Relaxed structures: P4/mmm TiAlN2(001) [rock salt (100)] on P63/mmc MnAs(10-10)

8 cells of TiAlN2(001) on 3 of MnAs(10-10), with [100] along [0001]; the film is strained by −2.8% and −4.2% in the plane and +3.2% along its normal. The learned potential PET-MAD placed the film on the substrate, for up to three pairs of terminations. DFT then relaxed up to 6 Å on each side of the interface, with the rest of the substrate held and the rest of the film rigid, and the same atoms of each slab alone.

The interface (24 Al, 24 As, 24 Mn, 48 N and 24 Ti atoms), relaxed in r2SCAN+rVV10:
144
Lattice="0 5.6858 0 -11.208 0 0 0 0 38.4" pbc="T T F"
As -7.472 1.421 6.651
As -3.736 1.421 6.651
As 0 1.421 6.651
Mn -9.34 0 7.729
Mn -5.604 0 7.729
Mn -1.868 0 7.729
Mn -9.34 2.843 7.729
Mn -5.604 2.843 7.729
Mn -1.868 2.843 7.729
As -7.472 4.264 8.808
As -3.736 4.264 8.808
As 0 4.264 8.808
As -9.34 1.421 9.886
As -5.604 1.421 9.886
As -1.868 1.421 9.886
Mn -7.472 0 10.965
Mn -3.736 0 10.965
Mn 0 0 10.965
Mn -7.472 2.843 10.965
Mn -3.736 2.843 10.965
Mn 0 2.843 10.965
As -9.34 4.264 12.043
As -5.604 4.264 12.043
As -1.868 4.264 12.043
As -7.472 1.421 13.122
As -3.736 1.421 13.122
As 0 1.421 13.122
Mn -9.327 0.011 14.193
Mn -1.881 0.011 14.193
Mn -9.365 2.845 14.215
Mn -5.604 2.836 14.178
Mn -1.843 2.845 14.215
Mn -5.604 5.681 14.183
As -7.474 4.244 15.204
As -3.734 4.244 15.204
As 0 4.365 15.267
As -5.604 1.401 16.337
As -9.35 1.393 16.388
As -1.858 1.393 16.388
Mn -7.44 2.795 17.348
Mn -3.768 2.795 17.348
Mn 0 2.863 17.275
Mn -7.487 5.669 17.33
Mn -3.722 5.669 17.33
Mn 0 0.001 17.613
As -5.604 4.312 18.284
As -9.256 4.178 18.373
As -1.953 4.178 18.373
Ti -8.443 0.515 20.19
Ti -5.605 0.486 20.201
Ti -2.766 0.515 20.19
Ti 0 3.481 20.177
Ti -8.451 3.421 20.701
Ti -5.604 3.41 20.676
Ti -2.758 3.422 20.7
Ti 0 0.574 20.811
N -7.016 1.931 20.8
N -4.193 1.931 20.8
N -9.815 1.997 20.868
N -1.395 1.997 20.867
N -7.032 4.876 20.904
N -4.178 4.876 20.904
N -9.829 4.846 21.037
N -1.38 4.846 21.036
Al -7.008 1.936 22.784
Al -4.2 1.936 22.784
Al -7.013 4.874 22.838
Al -4.196 4.874 22.838
Al -9.804 2.004 22.852
Al -1.405 2.005 22.852
Al -9.809 4.835 22.931
Al -1.399 4.834 22.931
N -8.386 3.397 23.017
N -5.604 3.399 22.969
N -2.824 3.397 23.017
N -8.413 0.583 23.113
N -5.605 0.573 23.082
N -2.795 0.583 23.113
N -0.001 0.602 23.058
N 0 3.402 23.134
Ti -8.397 0.579 25.147
Ti -5.604 0.575 25.146
Ti -2.812 0.579 25.147
Ti -8.397 3.407 25.141
Ti -5.604 3.408 25.115
Ti -2.812 3.407 25.141
Ti 0 3.407 25.149
Ti -0.001 0.583 25.157
N -9.803 4.835 25.236
N -1.406 4.835 25.236
N -9.802 1.995 25.282
N -6.999 1.995 25.283
N -4.21 1.995 25.283
N -1.407 1.995 25.282
N -7.001 4.832 25.257
N -4.208 4.832 25.257
N -8.406 0.572 27.362
N -5.604 0.572 27.362
N -2.802 0.572 27.362
N -0.001 0.572 27.362
Al -9.807 1.993 27.362
Al -7.005 1.993 27.362
Al -4.204 1.993 27.362
Al -1.401 1.993 27.362
N -8.406 3.414 27.362
N -5.604 3.414 27.362
N -2.802 3.414 27.362
N -0.001 3.414 27.362
Al -9.807 4.836 27.362
Al -7.005 4.836 27.362
Al -4.204 4.836 27.362
Al -1.401 4.836 27.362
Ti -8.405 0.571 29.506
Ti -5.604 0.571 29.506
Ti -2.801 0.571 29.506
Ti 0.001 0.571 29.506
N -9.807 1.992 29.506
N -7.005 1.992 29.506
N -4.203 1.992 29.506
N -1.401 1.992 29.506
Ti -8.405 3.414 29.506
Ti -5.604 3.414 29.506
Ti -2.801 3.414 29.506
Ti 0.001 3.414 29.506
N -9.807 4.835 29.506
N -7.005 4.835 29.506
N -4.203 4.835 29.506
N -1.401 4.835 29.506
Al -9.808 1.996 31.642
Al -7.006 1.996 31.642
Al -4.204 1.996 31.642
Al -1.402 1.996 31.642
Al -9.808 4.838 31.642
Al -7.006 4.838 31.642
Al -4.204 4.838 31.642
Al -1.402 4.838 31.642
N -8.41 0.572 31.725
N -5.608 0.572 31.725
N -2.805 0.572 31.725
N -0.004 0.572 31.725
N -8.41 3.415 31.725
N -5.608 3.415 31.725
N -2.805 3.415 31.725
N -0.004 3.415 31.725

The strained slab of P4/mmm TiAlN2(001) [rock salt (100)] alone (24 Al, 48 N and 24 Ti atoms), relaxed in r2SCAN+rVV10:
96
Lattice="0 5.6858 0 -11.208 0 0 0 0 24" pbc="T T F"
N -9.812 2.153 6.548
N -4.208 2.153 6.55
N -7.01 4.996 6.549
N -1.405 4.996 6.549
Ti -8.411 0.732 6.703
Ti -5.609 0.731 6.703
Ti -2.807 0.732 6.703
Ti -0.005 0.731 6.703
N -7.01 2.153 6.677
N -1.406 2.153 6.677
Ti -8.411 3.574 6.703
Ti -5.609 3.575 6.703
Ti -2.807 3.574 6.703
Ti -0.005 3.575 6.703
N -9.812 4.996 6.677
N -4.208 4.996 6.676
N -8.411 0.732 8.768
N -5.608 0.731 8.768
N -2.807 0.731 8.768
N -0.004 0.732 8.768
Al -9.812 2.153 8.803
Al -7.01 2.153 8.789
Al -4.207 2.153 8.803
Al -1.405 2.153 8.789
N -8.41 3.574 8.768
N -5.609 3.574 8.768
N -2.806 3.574 8.768
N -0.005 3.574 8.768
Al -9.812 4.996 8.789
Al -7.01 4.996 8.803
Al -4.207 4.996 8.79
Al -1.405 4.996 8.803
Ti -8.411 0.731 10.922
Ti -5.609 0.731 10.922
Ti -2.807 0.731 10.922
Ti -0.005 0.731 10.922
N -9.812 2.153 10.905
N -7.01 2.153 10.91
N -4.208 2.153 10.905
N -1.406 2.153 10.91
Ti -8.411 3.574 10.922
Ti -5.609 3.574 10.922
Ti -2.807 3.574 10.922
Ti -0.005 3.574 10.922
N -9.812 4.996 10.91
N -7.01 4.996 10.905
N -4.208 4.996 10.91
N -1.406 4.996 10.905
N -8.411 0.731 13.057
N -5.609 0.731 13.057
N -2.807 0.731 13.057
N -0.005 0.731 13.057
Al -9.812 2.153 13.057
Al -7.01 2.153 13.057
Al -4.208 2.153 13.057
Al -1.406 2.153 13.057
N -8.411 3.574 13.057
N -5.609 3.574 13.057
N -2.807 3.574 13.057
N -0.005 3.574 13.057
Al -9.812 4.996 13.057
Al -7.01 4.996 13.057
Al -4.208 4.996 13.057
Al -1.406 4.996 13.057
Ti -8.41 0.731 15.201
Ti -5.608 0.731 15.201
Ti -2.806 0.731 15.201
Ti -0.004 0.731 15.201
N -9.811 2.152 15.201
N -7.009 2.152 15.201
N -4.207 2.152 15.201
N -1.405 2.152 15.201
Ti -8.41 3.574 15.201
Ti -5.608 3.574 15.201
Ti -2.806 3.574 15.201
Ti -0.004 3.574 15.201
N -9.811 4.995 15.201
N -7.009 4.995 15.201
N -4.207 4.995 15.201
N -1.405 4.995 15.201
Al -9.813 2.155 17.337
Al -7.011 2.155 17.337
Al -4.209 2.155 17.337
Al -1.407 2.155 17.337
Al -9.813 4.998 17.337
Al -7.011 4.998 17.337
Al -4.209 4.998 17.337
Al -1.407 4.998 17.337
N -8.414 0.732 17.421
N -5.612 0.732 17.421
N -2.81 0.732 17.421
N -0.008 0.732 17.421
N -8.414 3.575 17.421
N -5.612 3.575 17.421
N -2.81 3.575 17.421
N -0.008 3.575 17.421

The interface (24 Al, 24 As, 24 Mn, 48 N and 24 Ti atoms), relaxed in r2SCAN+rVV10:
144
Lattice="0 5.6858 0 -11.208 0 0 0 0 38.4" pbc="T T F"
As -7.472 1.421 6.533
As -3.736 1.421 6.533
As 0 1.421 6.533
Mn -9.34 0 7.612
Mn -5.604 0 7.612
Mn -1.868 0 7.612
Mn -9.34 2.843 7.612
Mn -5.604 2.843 7.612
Mn -1.868 2.843 7.612
As -7.472 4.264 8.69
As -3.736 4.264 8.69
As 0 4.264 8.69
As -9.34 1.421 9.769
As -5.604 1.421 9.769
As -1.868 1.421 9.769
Mn -7.472 0 10.847
Mn -3.736 0 10.847
Mn 0 0 10.847
Mn -7.472 2.843 10.847
Mn -3.736 2.843 10.847
Mn 0 2.843 10.847
As -9.34 4.264 11.926
As -5.604 4.264 11.926
As -1.868 4.264 11.926
As -7.472 1.421 13.004
As -3.736 1.421 13.004
As 0 1.421 13.004
Mn -9.329 0.009 14.096
Mn -5.615 0.009 14.096
Mn -1.868 0.008 14.056
Mn -9.329 2.834 14.096
Mn -5.615 2.834 14.096
Mn -1.868 2.836 14.055
As -3.735 4.265 15.049
As -0.001 4.265 15.049
As -7.472 4.265 15.142
As -1.868 1.423 16.242
As -9.35 1.423 16.313
As -5.594 1.422 16.313
Mn -3.706 2.882 17.197
Mn -0.029 2.882 17.197
Mn -3.706 5.649 17.195
Mn -0.029 5.649 17.195
Mn -7.472 2.889 17.343
Mn -7.472 5.642 17.342
As -1.868 4.266 18.322
As -9.494 4.266 18.397
As -5.449 4.266 18.397
Al -10.237 4.271 20.811
Al -4.706 4.271 20.811
Al -1.866 4.269 20.822
N -3.283 0.013 21.204
N -0.45 0.016 21.204
Al -1.868 1.428 21.227
N -3.287 2.842 21.204
N -0.447 2.839 21.204
N -8.853 0.017 21.289
N -6.088 0.019 21.289
Al -10.263 1.426 21.281
Al -7.471 1.428 21.307
Al -4.678 1.426 21.281
N -8.857 2.837 21.289
N -6.085 2.835 21.29
Al -7.47 4.269 21.268
Ti -3.266 2.881 23.334
Ti -0.467 2.881 23.333
Ti -3.266 5.66 23.334
Ti -0.467 5.66 23.334
N -10.285 1.427 23.41
N -4.657 1.427 23.41
N -1.867 1.427 23.378
Ti -8.887 2.868 23.395
Ti -6.054 2.868 23.395
N -7.471 4.27 23.43
Ti -8.887 5.673 23.395
Ti -6.054 5.673 23.396
N -7.471 1.427 23.464
N -10.278 4.27 23.534
N -4.663 4.27 23.534
N -1.867 4.27 23.494
Al -10.283 1.428 25.534
Al -7.471 1.427 25.538
Al -4.658 1.428 25.534
Al -1.867 1.427 25.52
Al -10.283 4.27 25.546
Al -4.658 4.27 25.546
Al -1.867 4.27 25.531
N -8.871 0.01 25.59
N -6.07 0.011 25.59
N -3.263 0.017 25.579
N -0.47 0.017 25.579
N -8.87 2.845 25.59
N -6.071 2.844 25.59
N -3.263 2.838 25.579
N -0.47 2.838 25.579
Al -7.471 4.27 25.555
Ti -8.871 0.006 27.722
Ti -6.069 0.006 27.722
Ti -3.268 0.006 27.722
Ti -0.466 0.006 27.722
N -10.273 1.427 27.722
N -7.471 1.427 27.722
N -4.668 1.427 27.722
N -1.867 1.427 27.722
Ti -8.871 2.849 27.722
Ti -6.069 2.849 27.722
Ti -3.268 2.849 27.722
Ti -0.466 2.849 27.722
N -10.273 4.27 27.722
N -7.471 4.27 27.722
N -4.668 4.27 27.722
N -1.867 4.27 27.722
Al -10.272 1.428 29.848
Al -7.47 1.428 29.848
Al -4.668 1.428 29.848
Al -1.866 1.428 29.848
Al -10.272 4.271 29.848
Al -7.47 4.271 29.848
Al -4.668 4.271 29.848
Al -1.866 4.271 29.848
N -8.873 0.006 29.852
N -6.071 0.006 29.852
N -3.269 0.006 29.852
N -0.467 0.006 29.852
N -8.873 2.849 29.852
N -6.071 2.849 29.852
N -3.269 2.849 29.852
N -0.467 2.849 29.852
Ti -8.873 0.007 31.902
Ti -6.071 0.007 31.902
Ti -3.269 0.007 31.902
Ti -0.467 0.007 31.902
Ti -8.873 2.85 31.902
Ti -6.071 2.85 31.902
Ti -3.269 2.85 31.902
Ti -0.467 2.85 31.902
N -10.274 1.429 32.004
N -7.472 1.429 32.004
N -4.67 1.429 32.004
N -1.868 1.429 32.004
N -10.274 4.271 32.004
N -7.472 4.271 32.004
N -4.67 4.271 32.004
N -1.868 4.271 32.004

The strained slab of P4/mmm TiAlN2(001) [rock salt (100)] alone (24 Al, 48 N and 24 Ti atoms), relaxed in r2SCAN+rVV10:
96
Lattice="0 5.6858 0 -11.208 0 0 0 0 24" pbc="T T F"
N -8.87 0.011 6.601
N -6.068 0.011 6.601
N -3.266 0.011 6.601
N -0.464 0.011 6.601
N -8.87 2.853 6.601
N -6.068 2.853 6.601
N -3.266 2.853 6.601
N -0.464 2.853 6.601
Al -10.271 1.432 6.701
Al -7.469 1.432 6.701
Al -4.667 1.432 6.701
Al -1.865 1.432 6.701
Al -10.271 4.275 6.701
Al -7.469 4.275 6.701
Al -4.667 4.275 6.701
Al -1.865 4.275 6.701
Ti -8.87 0.01 8.817
Ti -6.068 0.01 8.817
Ti -3.266 0.01 8.817
Ti -0.464 0.01 8.817
N -10.271 1.432 8.805
N -7.469 1.432 8.805
N -4.667 1.432 8.805
N -1.865 1.432 8.805
Ti -8.87 2.853 8.817
Ti -6.068 2.853 8.817
Ti -3.266 2.853 8.817
Ti -0.464 2.853 8.817
N -10.271 4.275 8.805
N -7.469 4.275 8.805
N -4.667 4.275 8.805
N -1.865 4.275 8.805
N -8.87 0.01 10.967
N -6.068 0.01 10.967
N -3.266 0.01 10.967
N -0.464 0.01 10.967
Al -10.271 1.432 10.959
Al -7.469 1.432 10.959
Al -4.667 1.432 10.959
Al -1.865 1.432 10.959
N -8.87 2.853 10.967
N -6.068 2.853 10.967
N -3.266 2.853 10.967
N -0.464 2.853 10.967
Al -10.271 4.275 10.959
Al -7.469 4.275 10.959
Al -4.667 4.275 10.959
Al -1.865 4.275 10.959
Ti -8.87 0.01 13.106
Ti -6.067 0.01 13.106
Ti -3.265 0.01 13.106
Ti -0.464 0.01 13.106
N -10.271 1.431 13.106
N -7.468 1.431 13.106
N -4.667 1.431 13.106
N -1.865 1.431 13.106
Ti -8.87 2.853 13.106
Ti -6.067 2.853 13.106
Ti -3.265 2.853 13.106
Ti -0.464 2.853 13.106
N -10.271 4.274 13.106
N -7.468 4.274 13.106
N -4.667 4.274 13.106
N -1.865 4.274 13.106
N -8.871 0.01 15.236
N -6.069 0.01 15.236
N -3.267 0.01 15.236
N -0.465 0.01 15.236
Al -10.27 1.432 15.232
Al -7.468 1.432 15.232
Al -4.666 1.432 15.232
Al -1.864 1.432 15.232
N -8.871 2.853 15.236
N -6.069 2.853 15.236
N -3.267 2.853 15.236
N -0.465 2.853 15.236
Al -10.27 4.275 15.232
Al -7.468 4.275 15.232
Al -4.666 4.275 15.232
Al -1.864 4.275 15.232
Ti -8.871 0.011 17.287
Ti -6.069 0.011 17.287
Ti -3.267 0.011 17.287
Ti -0.465 0.011 17.287
Ti -8.871 2.854 17.287
Ti -6.069 2.854 17.287
Ti -3.267 2.854 17.287
Ti -0.465 2.854 17.287
N -10.272 1.433 17.389
N -7.47 1.433 17.389
N -4.668 1.433 17.389
N -1.866 1.433 17.389
N -10.272 4.276 17.389
N -7.47 4.276 17.389
N -4.668 4.276 17.389
N -1.866 4.276 17.389
